Relaxed structures from a DFT study of the reaction O-SiHCl2* + H2O → O-SiHCl(OH)* + HCl (co-reactant's ligand exchange; following O-H* + SiHCl3 → O-SiHCl2* + HCl; the grafted Si is bonded to one O of the surface) on α-cristobalite SiO2(101) with 4.9 single silanols per nm²

They can include metastable forms and reference structures, such as a clean host or a free molecule. Learned potentials proposed many of the starting structures, and made any amorphous part.

A slab (Cl2H16O64Si33), relaxed in r2SCAN+rVV10 with the first 40 atoms held:
115
Lattice="12.8567 0 0 -2.0524 12.6918 0 0 0 25" pbc="T T F"
H 7.08 2.814 6
H 3.353 5.987 6
H -0.375 9.16 6
H 8.755 12.333 6
H 1.73 0.184 6.474
H 10.859 3.357 6.474
H 7.132 6.53 6.474
H 3.405 9.703 6.474
O 5.86 1.102 7.332
O 2.133 4.275 7.332
O 11.262 7.448 7.332
O 7.535 10.621 7.332
Si 6.589 2.542 7.355
Si 2.862 5.715 7.355
Si -0.866 8.888 7.355
Si 8.264 12.061 7.355
Si 2.254 0.294 7.843
O 9.266 0.518 7.774
Si 11.383 3.467 7.843
O 5.539 3.691 7.774
Si 7.656 6.64 7.843
O 1.812 6.864 7.774
Si 3.929 9.813 7.843
O 10.942 10.037 7.774
O 0 2.816 7.898
O 9.129 5.989 7.898
O 5.402 9.162 7.898
O 1.675 12.335 7.898
Si 5.232 0.017 8.345
O 2.383 1.84 8.29
Si 1.505 3.19 8.345
O 11.512 5.013 8.29
Si 10.634 6.363 8.345
O 7.785 8.186 8.29
Si 6.907 9.536 8.345
O 4.058 11.358 8.29
O 7.806 2.577 8.414
O 4.078 5.75 8.414
O 0.351 8.923 8.414
O 9.48 12.096 8.414
Si 9.108 1.721 8.848
Si 10.775 11.238 8.849
O 10.409 2.676 8.864
Si 5.379 4.891 8.851
O 6.679 5.849 8.863
Si 1.65 8.065 8.858
O 2.953 9.021 8.863
O -0.773 12.187 8.867
O 5.262 0.635 9.836
O 1.536 3.818 9.832
O 10.669 7.016 9.817
O 6.908 10.171 9.83
O 8.934 1.146 10.347
O 5.201 4.293 10.341
O 10.519 10.678 10.34
O 1.462 7.507 10.363
O 0.125 2.114 11.243
O 9.217 5.339 11.206
Si 4.608 0.391 11.287
Si 0.882 3.546 11.276
Si 10.002 6.755 11.255
O 5.481 8.532 11.301
Si 6.276 9.939 11.295
O 1.767 11.672 11.284
O 3.595 1.606 11.616
O -0.148 4.737 11.627
O 8.981 7.951 11.605
O 5.279 11.161 11.653
Si 9.44 1.373 11.867
Si 5.701 4.519 11.866
Si 1.943 7.686 11.904
Si 11.062 10.827 11.854
O -0.325 10.18 11.951
O 10.897 0.726 12.11
O 7.173 3.904 12.111
O 3.417 7.07 12.117
O 9.578 2.939 12.231
O 5.808 6.085 12.214
Si 8.716 4.3 12.35
O 2.039 9.242 12.33
O -1.636 12.382 12.29
O 5.77 0.425 12.415
Si 12.445 1.078 12.375
O 2.038 3.554 12.412
O 11.166 6.754 12.378
Si 4.959 7.449 12.399
O 7.464 9.961 12.39
Si 1.18 10.603 12.363
O 8.375 0.636 12.83
Si 3.39 2.74 12.757
O 4.659 3.735 12.829
Si -0.379 5.886 12.75
O 0.9 6.867 12.834
Si 8.76 9.07 12.757
O 10.049 10.046 12.843
Si 5.073 12.31 12.767
O -0.215 1.762 13.843
O 8.934 4.988 13.811
O 5.132 8.033 13.896
O 1.285 11.227 13.857
H 0.865 12.076 14.021
H 0.672 1.718 14.221
O 3.091 2.027 14.193
H 9.838 4.953 14.155
O -0.755 5.188 14.175
H 6.03 8.168 14.221
O 8.409 8.351 14.172
O 4.913 11.623 14.221
H 8.734 7.455 14.311
H -0.351 4.338 14.374
H 3.843 1.73 14.72
Si 4.522 11.702 15.773
Cl 5.502 0.74 16.127
Cl 3.416 10.105 16.316
H 5.722 11.781 16.61

A slab (ClH17O65Si33), relaxed in r2SCAN+rVV10 with the first 40 atoms held:
116
Lattice="12.8567 0 0 -2.0524 12.6918 0 0 0 25" pbc="T T F"
H 7.08 2.814 6
H 3.353 5.987 6
H -0.375 9.16 6
H 8.755 12.333 6
H 1.73 0.184 6.474
H 10.859 3.357 6.474
H 7.132 6.53 6.474
H 3.405 9.703 6.474
O 5.86 1.102 7.332
O 2.133 4.275 7.332
O 11.262 7.448 7.332
O 7.535 10.621 7.332
Si 6.589 2.542 7.355
Si 2.862 5.715 7.355
Si -0.866 8.888 7.355
Si 8.264 12.061 7.355
Si 2.254 0.294 7.843
O 9.266 0.518 7.774
Si 11.383 3.467 7.843
O 5.539 3.691 7.774
Si 7.656 6.64 7.843
O 1.812 6.864 7.774
Si 3.929 9.813 7.843
O 10.942 10.037 7.774
O 0 2.816 7.898
O 9.129 5.989 7.898
O 5.402 9.162 7.898
O 1.675 12.335 7.898
Si 5.232 0.017 8.345
O 2.383 1.84 8.29
Si 1.505 3.19 8.345
O 11.512 5.013 8.29
Si 10.634 6.363 8.345
O 7.785 8.186 8.29
Si 6.907 9.536 8.345
O 4.058 11.358 8.29
O 7.806 2.577 8.414
O 4.078 5.75 8.414
O 0.351 8.923 8.414
O 9.48 12.096 8.414
Si 9.11 1.722 8.846
O 10.409 2.679 8.862
Si 5.378 4.893 8.854
O 6.678 5.85 8.864
Si 1.648 8.065 8.851
O 2.954 9.018 8.866
Si 10.775 11.237 8.852
O -0.774 12.187 8.865
O 5.256 0.618 9.846
O 1.542 3.833 9.823
O 10.674 7.018 9.815
O 6.906 10.162 9.834
O 8.948 1.149 10.344
O 1.441 7.48 10.344
O 10.525 10.666 10.34
O 5.198 4.32 10.354
O 0.154 2.116 11.231
O 9.192 5.358 11.194
Si 9.997 6.761 11.25
Si 4.61 0.383 11.307
Si 0.893 3.556 11.268
O 5.467 8.542 11.321
Si 6.276 9.947 11.301
O 1.756 11.67 11.307
O 3.61 1.607 11.639
O -0.157 4.735 11.61
O 8.983 7.965 11.594
O 5.291 11.174 11.66
Si 9.457 1.398 11.861
Si 5.689 4.524 11.886
Si 1.92 7.66 11.878
Si 11.065 10.827 11.858
O -0.325 10.171 11.963
O 10.914 0.762 12.117
O 7.165 3.919 12.119
O 3.396 7.041 12.089
O 9.582 2.968 12.214
Si 8.709 4.318 12.344
O 5.797 6.094 12.262
O 2.048 9.216 12.29
O -1.64 12.383 12.268
O 5.773 0.405 12.438
Si 12.471 1.089 12.372
O 2.056 3.599 12.391
O 11.153 6.743 12.38
Si 4.924 7.444 12.382
O 7.459 9.955 12.4
Si 1.183 10.583 12.369
Si -0.392 5.868 12.745
O 8.385 0.67 12.816
Si 3.376 2.743 12.772
O 4.65 3.739 12.843
O 0.884 6.859 12.828
Si 8.762 9.071 12.759
O 10.046 10.049 12.846
Si 5.101 12.328 12.78
O -0.159 1.779 13.831
O 8.933 5.012 13.803
O 5.033 8.061 13.898
O 1.275 11.22 13.852
H 0.739 1.717 14.188
O 3.018 2.066 14.205
H 9.834 4.959 14.153
O -0.753 5.158 14.165
H 5.931 8.154 14.245
O 8.405 8.332 14.163
O 5.029 11.664 14.245
H -0.382 4.284 14.33
H 8.732 7.433 14.287
H 3.546 1.323 14.518
H 1.78 10.699 14.499
H 3.739 9.169 14.828
O 3.318 9.909 15.302
Si 4.308 11.171 15.596
Cl 3.104 12.656 16.328
H 5.336 10.865 16.595

A slab (ClH17O65Si33), relaxed in r2SCAN+rVV10 with the first 40 atoms held:
116
Lattice="12.8567 0 0 -2.0524 12.6918 0 0 0 25" pbc="T T F"
H 7.08 2.814 6
H 3.353 5.987 6
H -0.375 9.16 6
H 8.755 12.333 6
H 1.73 0.184 6.474
H 10.859 3.357 6.474
H 7.132 6.53 6.474
H 3.405 9.703 6.474
O 5.86 1.102 7.332
O 2.133 4.275 7.332
O 11.262 7.448 7.332
O 7.535 10.621 7.332
Si 6.589 2.542 7.355
Si 2.862 5.715 7.355
Si -0.866 8.888 7.355
Si 8.264 12.061 7.355
Si 2.254 0.294 7.843
O 9.266 0.518 7.774
Si 11.383 3.467 7.843
O 5.539 3.691 7.774
Si 7.656 6.64 7.843
O 1.812 6.864 7.774
Si 3.929 9.813 7.843
O 10.942 10.037 7.774
O 0 2.816 7.898
O 9.129 5.989 7.898
O 5.402 9.162 7.898
O 1.675 12.335 7.898
Si 5.232 0.017 8.345
O 2.383 1.84 8.29
Si 1.505 3.19 8.345
O 11.512 5.013 8.29
Si 10.634 6.363 8.345
O 7.785 8.186 8.29
Si 6.907 9.536 8.345
O 4.058 11.358 8.29
O 7.806 2.577 8.414
O 4.078 5.75 8.414
O 0.351 8.923 8.414
O 9.48 12.096 8.414
Si 9.109 1.722 8.849
Si 1.643 8.063 8.849
Si 10.78 11.239 8.848
O 10.409 2.678 8.863
Si 5.377 4.892 8.858
O 6.679 5.849 8.863
O 2.954 9.012 8.868
O -0.773 12.192 8.865
O 5.275 0.631 9.84
O 1.551 3.843 9.816
O 10.657 7.023 9.818
O 6.912 10.126 9.848
O 1.366 7.491 10.33
O 10.576 10.666 10.344
O 8.95 1.152 10.351
O 5.204 4.314 10.358
O 0.16 2.122 11.207
O 9.224 5.35 11.219
Si 4.652 0.366 11.302
Si 0.907 3.557 11.261
Si 10.023 6.754 11.27
Si 6.315 9.927 11.332
O 1.847 11.626 11.288
O 5.54 8.52 11.451
O 3.612 1.552 11.648
O -0.146 4.725 11.619
O 9.009 7.949 11.667
O 5.323 11.159 11.656
Si 1.946 7.615 11.834
Si -1.717 10.856 11.849
Si 9.473 1.386 11.866
Si 5.694 4.508 11.893
O 3.413 6.958 11.855
O -0.253 10.205 11.994
O 10.937 0.752 12.103
O 7.178 3.905 12.108
O 9.59 2.952 12.236
O 5.788 6.063 12.306
O 2.097 9.163 12.286
O -1.588 12.413 12.252
O 5.817 0.407 12.429
Si 12.489 1.1 12.355
O 2.075 3.578 12.378
Si 8.717 4.306 12.357
O 11.201 6.751 12.376
Si 4.869 7.393 12.416
O 7.535 10.006 12.399
Si 1.28 10.551 12.361
O 8.426 0.633 12.837
Si 3.384 2.709 12.761
O 4.669 3.683 12.838
Si -0.357 5.864 12.751
O 0.94 6.824 12.829
Si 8.837 9.12 12.764
O 10.124 10.083 12.843
Si 5.126 12.304 12.78
O -0.149 1.791 13.815
O 8.925 4.997 13.819
O 1.425 11.225 13.838
O 4.662 7.888 13.924
H 0.755 1.757 14.159
O 3.004 2.028 14.192
H 9.827 4.963 14.168
O -0.735 5.167 14.174
O 8.555 8.489 14.248
O 4.98 11.619 14.235
H 3.459 1.216 14.435
H -0.357 4.3 14.356
H 8.636 7.534 14.354
H 5.286 8.435 14.435
H 1.938 10.751 14.497
H 7.168 9.298 15.07
O 6.261 9.538 15.345
Si 5.75 11.068 15.548
H 6.853 11.962 15.928
Cl 4.339 11.009 17.018

A slab (ClH17O65Si33), relaxed in r2SCAN+rVV10 with the first 40 atoms held:
116
Lattice="12.8567 0 0 -2.0524 12.6918 0 0 0 25" pbc="T T F"
H 7.08 2.814 6
H 3.353 5.987 6
H -0.375 9.16 6
H 8.755 12.333 6
H 1.73 0.184 6.474
H 10.859 3.357 6.474
H 7.132 6.53 6.474
H 3.405 9.703 6.474
O 5.86 1.102 7.332
O 2.133 4.275 7.332
O 11.262 7.448 7.332
O 7.535 10.621 7.332
Si 6.589 2.542 7.355
Si 2.862 5.715 7.355
Si -0.866 8.888 7.355
Si 8.264 12.061 7.355
Si 2.254 0.294 7.843
O 9.266 0.518 7.774
Si 11.383 3.467 7.843
O 5.539 3.691 7.774
Si 7.656 6.64 7.843
O 1.812 6.864 7.774
Si 3.929 9.813 7.843
O 10.942 10.037 7.774
O 0 2.816 7.898
O 9.129 5.989 7.898
O 5.402 9.162 7.898
O 1.675 12.335 7.898
Si 5.232 0.017 8.345
O 2.383 1.84 8.29
Si 1.505 3.19 8.345
O 11.512 5.013 8.29
Si 10.634 6.363 8.345
O 7.785 8.186 8.29
Si 6.907 9.536 8.345
O 4.058 11.358 8.29
O 7.806 2.577 8.414
O 4.078 5.75 8.414
O 0.351 8.923 8.414
O 9.48 12.096 8.414
Si 10.775 11.238 8.846
Si 9.111 1.722 8.85
O 10.409 2.679 8.862
Si 5.378 4.891 8.855
O 6.679 5.849 8.861
Si 1.649 8.062 8.851
O 2.948 9.024 8.867
O -0.771 12.184 8.868
O 5.21 0.616 9.842
O 1.559 3.85 9.814
O 10.688 7.021 9.813
O 6.895 10.178 9.833
O 1.452 7.466 10.339
O 10.522 10.66 10.331
O 8.964 1.153 10.355
O 5.211 4.303 10.351
O 0.256 2.096 11.231
O 9.255 5.327 11.192
Si 4.666 0.446 11.347
Si 0.942 3.561 11.27
Si 10.035 6.742 11.255
O 5.512 8.535 11.325
Si 6.309 9.941 11.319
O 1.864 11.708 11.516
O -0.142 4.706 11.623
O 9.013 7.933 11.612
O 3.643 1.637 11.702
O 5.316 11.144 11.748
Si 11.097 10.808 11.832
Si 9.524 1.38 11.861
Si 5.737 4.525 11.87
Si 1.972 7.62 11.864
O -0.287 10.142 11.892
O 3.45 7.011 12.041
O 10.998 0.762 12.066
O 7.209 3.896 12.081
O 9.626 2.944 12.239
O 5.868 6.095 12.216
Si 8.747 4.294 12.34
O 2.076 9.182 12.279
O -1.575 12.354 12.261
O 5.923 0.55 12.352
Si 12.549 1.073 12.36
O 2.105 3.647 12.387
O 11.204 6.739 12.374
Si 4.973 7.429 12.386
O 7.524 9.952 12.385
Si 1.202 10.526 12.376
Si -0.354 5.853 12.747
O 8.517 0.6 12.847
Si 3.417 2.802 12.817
O 0.937 6.827 12.825
Si 8.81 9.053 12.764
O 10.11 10.021 12.843
Si 5.153 12.362 12.797
O 4.708 3.773 12.861
O -0.091 1.743 13.828
O 8.946 5.004 13.796
O 5.04 8.003 13.897
O 1.162 11.042 13.94
H 0.814 1.736 14.171
H 9.834 4.936 14.172
O -0.721 5.171 14.179
O 8.488 8.337 14.185
O 3.04 2.179 14.261
H 8.713 7.403 14.268
H 5.906 8.205 14.268
O 4.866 11.817 14.296
H -0.313 4.324 14.386
H 0.718 10.455 14.56
H 3.68 1.599 14.717
H 2.076 12.174 14.814
O 4.646 0.168 15.29
Si 4.155 12.493 15.594
Cl 7.093 1.579 16.05
H 4.305 11.562 16.718

A slab (ClH17O65Si33), relaxed in r2SCAN+rVV10 with the first 40 atoms held:
116
Lattice="12.8567 0 0 -2.0524 12.6918 0 0 0 25" pbc="T T F"
H 7.08 2.814 6
H 3.353 5.987 6
H -0.375 9.16 6
H 8.755 12.333 6
H 1.73 0.184 6.474
H 10.859 3.357 6.474
H 7.132 6.53 6.474
H 3.405 9.703 6.474
O 5.86 1.102 7.332
O 2.133 4.275 7.332
O 11.262 7.448 7.332
O 7.535 10.621 7.332
Si 6.589 2.542 7.355
Si 2.862 5.715 7.355
Si -0.866 8.888 7.355
Si 8.264 12.061 7.355
Si 2.254 0.294 7.843
O 9.266 0.518 7.774
Si 11.383 3.467 7.843
O 5.539 3.691 7.774
Si 7.656 6.64 7.843
O 1.812 6.864 7.774
Si 3.929 9.813 7.843
O 10.942 10.037 7.774
O 0 2.816 7.898
O 9.129 5.989 7.898
O 5.402 9.162 7.898
O 1.675 12.335 7.898
Si 5.232 0.017 8.345
O 2.383 1.84 8.29
Si 1.505 3.19 8.345
O 11.512 5.013 8.29
Si 10.634 6.363 8.345
O 7.785 8.186 8.29
Si 6.907 9.536 8.345
O 4.058 11.358 8.29
O 7.806 2.577 8.414
O 4.078 5.75 8.414
O 0.351 8.923 8.414
O 9.48 12.096 8.414
Si 9.11 1.722 8.845
O 10.408 2.68 8.862
Si 5.378 4.892 8.853
O 6.678 5.85 8.863
Si 1.649 8.065 8.85
O 2.953 9.018 8.866
Si 10.775 11.237 8.85
O -0.774 12.187 8.865
O 5.256 0.621 9.845
O 1.539 3.831 9.825
O 10.671 7.019 9.816
O 6.907 10.166 9.832
O 8.949 1.143 10.341
O 1.446 7.48 10.343
O 10.526 10.66 10.336
O 5.201 4.319 10.354
O 0.15 2.126 11.245
O 9.198 5.362 11.206
Si 4.613 0.39 11.308
Si 0.896 3.562 11.275
Si 9.999 6.766 11.255
O 5.477 8.545 11.323
Si 6.28 9.953 11.3
O 1.757 11.679 11.311
O 3.616 1.616 11.64
O -0.148 4.746 11.621
O 8.987 7.97 11.603
O 5.291 11.176 11.66
Si 11.075 10.825 11.85
Si 9.463 1.392 11.856
Si 5.697 4.525 11.883
Si 1.932 7.666 11.874
O -0.317 10.166 11.953
O 10.919 0.751 12.11
O 7.172 3.914 12.115
O 3.407 7.044 12.086
O 9.591 2.962 12.201
Si 8.717 4.31 12.346
O 5.809 6.096 12.256
O 2.063 9.223 12.28
O -1.626 12.382 12.25
O 5.778 0.412 12.437
Si 12.474 1.082 12.373
O 2.061 3.603 12.396
O 11.16 6.754 12.381
Si 4.936 7.444 12.381
O 7.466 9.968 12.396
Si 1.189 10.584 12.365
Si -0.383 5.886 12.749
O 8.391 0.669 12.816
Si 3.384 2.75 12.775
O 4.657 3.747 12.845
O 0.895 6.873 12.83
Si 8.767 9.084 12.759
O 10.057 10.054 12.845
Si 5.103 12.331 12.779
O -0.16 1.745 13.843
O 8.94 4.982 13.814
O 5.046 8.056 13.899
O 1.271 11.209 13.853
H 0.734 1.675 14.204
O 3.032 2.076 14.21
H 9.84 4.926 14.163
O -0.748 5.194 14.177
H 5.945 8.145 14.245
O 8.397 8.364 14.171
O 5.027 11.67 14.245
H 8.785 7.5 14.348
H -0.309 4.367 14.401
H 3.582 1.356 14.539
H 1.777 10.688 14.498
H 3.754 9.167 14.828
O 3.328 9.904 15.303
Si 4.307 11.175 15.594
Cl 3.09 12.653 16.322
H 5.335 10.881 16.598

A slab (ClH17O65Si33), relaxed in r2SCAN+rVV10 with the first 40 atoms held:
116
Lattice="12.8567 0 0 -2.0524 12.6918 0 0 0 25" pbc="T T F"
H 7.08 2.814 6
H 3.353 5.987 6
H -0.375 9.16 6
H 8.755 12.333 6
H 1.73 0.184 6.474
H 10.859 3.357 6.474
H 7.132 6.53 6.474
H 3.405 9.703 6.474
O 5.86 1.102 7.332
O 2.133 4.275 7.332
O 11.262 7.448 7.332
O 7.535 10.621 7.332
Si 6.589 2.542 7.355
Si 2.862 5.715 7.355
Si -0.866 8.888 7.355
Si 8.264 12.061 7.355
Si 2.254 0.294 7.843
O 9.266 0.518 7.774
Si 11.383 3.467 7.843
O 5.539 3.691 7.774
Si 7.656 6.64 7.843
O 1.812 6.864 7.774
Si 3.929 9.813 7.843
O 10.942 10.037 7.774
O 0 2.816 7.898
O 9.129 5.989 7.898
O 5.402 9.162 7.898
O 1.675 12.335 7.898
Si 5.232 0.017 8.345
O 2.383 1.84 8.29
Si 1.505 3.19 8.345
O 11.512 5.013 8.29
Si 10.634 6.363 8.345
O 7.785 8.186 8.29
Si 6.907 9.536 8.345
O 4.058 11.358 8.29
O 7.806 2.577 8.414
O 4.078 5.75 8.414
O 0.351 8.923 8.414
O 9.48 12.096 8.414
Si 9.109 1.722 8.847
O 10.408 2.678 8.863
Si 5.378 4.891 8.854
O 6.678 5.85 8.864
Si 1.647 8.065 8.85
O 2.954 9.016 8.867
Si 10.778 11.237 8.853
O -0.773 12.19 8.864
O 5.26 0.629 9.838
O 1.542 3.838 9.82
O 10.677 7.015 9.816
O 6.894 10.158 9.84
O 8.942 1.148 10.344
O 1.424 7.486 10.341
O 10.558 10.67 10.348
O 5.198 4.312 10.352
O 0.152 2.124 11.228
O 9.191 5.362 11.199
Si 4.616 0.387 11.295
Si 0.892 3.563 11.266
Si 9.998 6.764 11.25
O 5.478 8.531 11.34
Si 6.281 9.94 11.317
O 1.779 11.664 11.3
O 3.597 1.597 11.622
O -0.157 4.741 11.61
O 8.993 7.976 11.586
O 5.288 11.156 11.702
Si 9.454 1.395 11.86
Si 5.688 4.509 11.885
Si 1.92 7.654 11.87
Si 11.083 10.841 11.871
O 3.393 7.02 12.045
O -0.303 10.2 12.02
O 10.914 0.76 12.106
O 7.166 3.908 12.118
O 9.583 2.965 12.211
Si 8.709 4.314 12.344
O 5.795 6.078 12.264
O 2.062 9.207 12.295
O -1.633 12.4 12.277
O 5.784 0.432 12.415
Si 12.466 1.1 12.369
O 2.058 3.604 12.387
O 11.155 6.747 12.381
Si 4.915 7.423 12.377
O 7.469 9.949 12.411
Si 1.221 10.589 12.383
Si -0.392 5.873 12.747
O 8.391 0.663 12.824
Si 3.37 2.731 12.756
O 4.649 3.718 12.839
O 0.888 6.86 12.831
Si 8.779 9.07 12.764
O 10.056 10.061 12.846
Si 5.092 12.336 12.795
O -0.178 1.8 13.826
O 8.932 5.003 13.806
O 4.959 8.014 13.901
O 1.386 11.235 13.861
H 0.719 1.749 14.184
O 3.007 2.027 14.18
H 9.832 4.952 14.156
O -0.755 5.161 14.165
O 8.465 8.318 14.167
H -0.387 4.286 14.33
H 8.76 7.406 14.263
H 5.822 8.153 14.316
O 4.946 11.745 14.28
H 3.42 1.18 14.379
H 1.92 10.702 14.478
H 3.68 9.068 14.797
O 3.36 9.846 15.293
Si 4.525 10.942 15.607
Cl 6.197 9.997 16.312
H 4.003 11.865 16.617
